Relaxed structures: Pnma NiGe(001) on R-3m Y2C(10-14)

6 cells of NiGe(001) on 4 of Y2C(10-14), with [100] along [4-40-1]; the film is strained by +0.9% and −3.2% in the plane and +1.7% along its normal. The learned potential PET-MAD placed the film on the substrate, for up to three pairs of terminations. DFT then relaxed up to 6 Å on each side of the interface, with the rest of the substrate held and the rest of the film rigid, and the same atoms of each slab alone.

The interface (20 C, 48 Ge, 48 Ni and 40 Y atoms), relaxed in r2SCAN+rVV10:
156
Lattice="7.2204 7.3896 0 -7.2204 7.3896 0 0 0 35.84" pbc="T T F"
Y -5.42 6.113 6.553
Y -1.809 6.113 6.553
Y 1.801 6.113 6.553
Y 5.411 6.113 6.553
C -0.004 0.276 6.799
Y -1.805 1.993 6.78
Y 1.805 1.993 6.78
C -3.615 7.666 6.799
C -0.004 7.666 6.799
C 3.606 7.666 6.799
Y -1.805 9.383 6.78
Y 1.805 9.383 6.78
Y 0 0.418 9.194
C -1.808 2.117 9.212
C 1.802 2.117 9.212
Y -3.61 7.807 9.194
Y 0 7.807 9.194
Y 3.61 7.807 9.194
C -1.808 9.506 9.212
C 1.802 9.506 9.212
Y -3.611 3.819 9.297
Y -0.001 3.819 9.297
Y 3.61 3.819 9.297
Y -0.001 11.209 9.297
Y -1.805 2.161 11.694
Y 1.805 2.161 11.694
Y -1.805 9.55 11.694
Y 1.805 9.55 11.694
C -3.61 3.862 11.793
C 0 3.862 11.793
C 3.61 3.862 11.793
C 0 11.252 11.793
Y -5.415 5.563 11.893
Y -1.805 5.563 11.893
Y 1.805 5.563 11.893
Y 5.415 5.563 11.893
Y -3.627 3.906 14.201
Y 0.009 3.891 14.256
Y 3.621 3.938 14.328
C -1.829 5.574 14.262
Y -0.024 11.33 14.273
C -5.438 5.592 14.362
C 1.798 5.564 14.368
C 5.421 5.614 14.382
Y -3.637 7.323 14.446
Y 3.61 7.285 14.445
Y -0.004 14.726 14.39
Y -0.046 7.249 14.516
C 0.061 0.283 16.623
Y -1.901 5.574 16.718
C 3.513 7.537 16.736
C -3.61 7.326 16.755
Y 1.689 9.081 16.753
Y -5.414 5.719 16.921
C -0.143 7.204 16.899
Y 1.744 5.744 17.045
Y 5.433 5.877 17.058
Y -5.276 9.174 17.224
Y 5.319 9.275 17.185
Y -1.679 9.002 17.261
Ge -3.46 11.226 18.2
Ge 0.357 10.887 18.439
Ge 0.085 0.156 18.535
Ge -0.328 4.011 18.517
Ge -3.311 7.044 18.72
Ge 3.247 7.804 18.711
Ni -0.649 6.657 19.003
Ni 2.792 10.341 19.174
Ni 1.752 3.998 19.481
Ni -2.568 4.815 19.565
Ni 1.04 8.52 19.58
Ni -3.367 9.228 19.553
Ni 0.233 12.881 19.557
Ni 5.309 7.733 19.654
Ni 3.649 5.768 19.91
Ni -1.573 11.083 19.872
Ni -0.025 2.106 19.976
Ni -5.226 7.42 20.024
Ge -2.405 2.543 20.411
Ge -4.836 4.969 20.411
Ge 1.27 6.199 20.386
Ge -1.2 8.671 20.419
Ge 3.504 3.626 20.923
Ge 7.067 7.258 21.046
Ge -1.452 5.91 21.313
Ge 2.1 9.604 21.392
Ge 0.909 3.475 21.648
Ge 4.48 7.104 21.736
Ge -3.881 8.378 21.697
Ge -0.296 11.998 21.666
Ni -1.394 3.586 22.259
Ni -3.765 6.005 22.253
Ni 2.187 7.273 22.299
Ni -0.148 9.67 22.288
Ni 1.074 1.161 22.406
Ni 4.68 4.82 22.422
Ni 0.337 5.464 22.848
Ni -1.917 7.761 22.824
Ni 3.94 9.158 22.857
Ni 1.671 11.479 22.877
Ni 2.846 2.986 23.073
Ni 6.472 6.67 23.148
Ge -0.962 1.646 23.601
Ge -3.29 4.072 23.585
Ge 2.646 5.329 23.603
Ge -5.657 6.45 23.602
Ge 0.313 7.754 23.611
Ge -2.059 10.137 23.596
Ge 1.706 1.791 24.602
Ge -0.701 4.254 24.602
Ge 5.316 5.486 24.602
Ge -3.108 6.717 24.602
Ge 2.909 7.949 24.602
Ge 0.502 10.412 24.602
Ni 1.583 4.129 25.28
Ni -0.824 6.592 25.28
Ni 5.193 7.824 25.28
Ni -3.231 9.056 25.28
Ni 2.786 10.287 25.28
Ni 0.379 12.75 25.28
Ni -0.207 2.294 25.884
Ni -2.614 4.758 25.884
Ni 3.403 5.989 25.884
Ni -5.021 7.221 25.884
Ni 0.996 8.452 25.884
Ni -1.411 10.915 25.884
Ge 3.527 3.657 26.51
Ge 1.12 6.121 26.51
Ge 7.137 7.352 26.51
Ge -1.286 8.584 26.51
Ge 4.73 9.815 26.51
Ge 2.324 12.279 26.51
Ge 0.908 3.427 27.602
Ge -1.498 5.89 27.602
Ge 4.519 7.122 27.602
Ge -3.905 8.353 27.602
Ge 2.112 9.585 27.602
Ge -0.295 12.048 27.602
Ni 1.046 1.109 28.183
Ni -1.361 3.572 28.183
Ni 4.656 4.803 28.183
Ni -3.768 6.035 28.183
Ni 2.249 7.267 28.183
Ni -0.158 9.73 28.183
Ni 2.891 2.989 28.721
Ni 0.485 5.452 28.721
Ni 6.502 6.684 28.721
Ni -1.922 7.915 28.721
Ni 4.095 9.147 28.721
Ni 1.688 11.61 28.721
Ge -0.898 1.568 29.317
Ge -3.305 4.031 29.317
Ge 2.712 5.263 29.317
Ge -5.711 6.494 29.317
Ge 0.306 7.726 29.317
Ge -2.101 10.189 29.317

The strained slab of Pnma NiGe(001) alone (48 Ge and 48 Ni atoms), relaxed in r2SCAN+rVV10:
96
Lattice="7.2204 7.3896 0 -7.2204 7.3896 0 0 0 24" pbc="T T F"
Ge 1.921 2.02 6.608
Ge 0.69 10.648 6.612
Ge -2.066 12.624 6.824
Ge -0.758 4.122 6.874
Ge -3.323 6.568 6.858
Ge 2.827 7.916 6.896
Ni -3.183 8.882 7.429
Ni 0.192 12.804 7.434
Ni 1.508 4.183 7.488
Ni -1.009 6.478 7.462
Ni 5.121 7.605 7.461
Ni 2.826 10.231 7.487
Ni 0.005 2.12 7.947
Ni -5.239 7.41 7.891
Ni 0.852 8.673 7.923
Ni -1.244 10.674 7.933
Ni -2.681 4.656 8.06
Ni 3.322 5.917 8.054
Ge 1.044 6.273 8.48
Ge 4.877 9.715 8.465
Ge -3.63 10.965 8.467
Ge 2.241 12.35 8.467
Ge 7.03 7.307 8.689
Ge -1.314 8.441 8.671
Ge 0.915 3.417 9.632
Ge -3.958 8.314 9.615
Ge 2.107 9.593 9.631
Ge -0.327 11.993 9.621
Ge -1.536 5.829 9.678
Ge 4.468 7.072 9.681
Ni 1.004 1.081 10.322
Ni -1.395 3.488 10.283
Ni 4.599 4.714 10.278
Ni -3.841 5.967 10.28
Ni 2.181 7.233 10.292
Ni -0.183 9.675 10.312
Ni 2.823 2.901 10.906
Ni 0.403 5.367 10.912
Ni 6.417 6.589 10.932
Ni -2.025 7.834 10.924
Ni 4.007 9.063 10.908
Ni 1.601 11.544 10.909
Ge -0.926 1.557 11.585
Ge -3.33 4.007 11.56
Ge 2.687 5.242 11.56
Ge -5.731 6.482 11.579
Ge 0.28 7.709 11.582
Ge -2.121 10.174 11.579
Ge 1.676 1.753 12.567
Ge -0.731 4.216 12.567
Ge 5.286 5.448 12.567
Ge -3.137 6.68 12.567
Ge 2.88 7.911 12.567
Ge 0.473 10.374 12.567
Ni 1.553 4.092 13.245
Ni -0.854 6.555 13.245
Ni 5.163 7.787 13.245
Ni -3.26 9.018 13.245
Ni 2.757 10.25 13.245
Ni 0.35 12.713 13.245
Ni -0.237 2.257 13.849
Ni -2.644 4.72 13.849
Ni 3.374 5.952 13.849
Ni -5.05 7.183 13.849
Ni 0.967 8.415 13.849
Ni -1.44 10.878 13.849
Ge 3.498 3.62 14.475
Ge 1.091 6.083 14.475
Ge 7.108 7.315 14.475
Ge -1.316 8.546 14.475
Ge 4.701 9.778 14.475
Ge 2.294 12.241 14.475
Ge 0.879 3.389 15.566
Ge -1.528 5.853 15.566
Ge 4.489 7.084 15.566
Ge -3.934 8.316 15.566
Ge 2.083 9.547 15.566
Ge -0.324 12.011 15.566
Ni 1.016 1.071 16.148
Ni -1.39 3.534 16.148
Ni 4.627 4.766 16.148
Ni -3.797 5.998 16.148
Ni 2.22 7.229 16.148
Ni -0.187 9.692 16.148
Ni 2.862 2.951 16.686
Ni 0.455 5.415 16.686
Ni 6.472 6.646 16.686
Ni -1.952 7.878 16.686
Ni 4.066 9.109 16.686
Ni 1.659 11.573 16.686
Ge -0.927 1.53 17.282
Ge -3.334 3.994 17.282
Ge 2.683 5.225 17.282
Ge -5.741 6.457 17.282
Ge 0.276 7.689 17.282
Ge -2.131 10.152 17.282
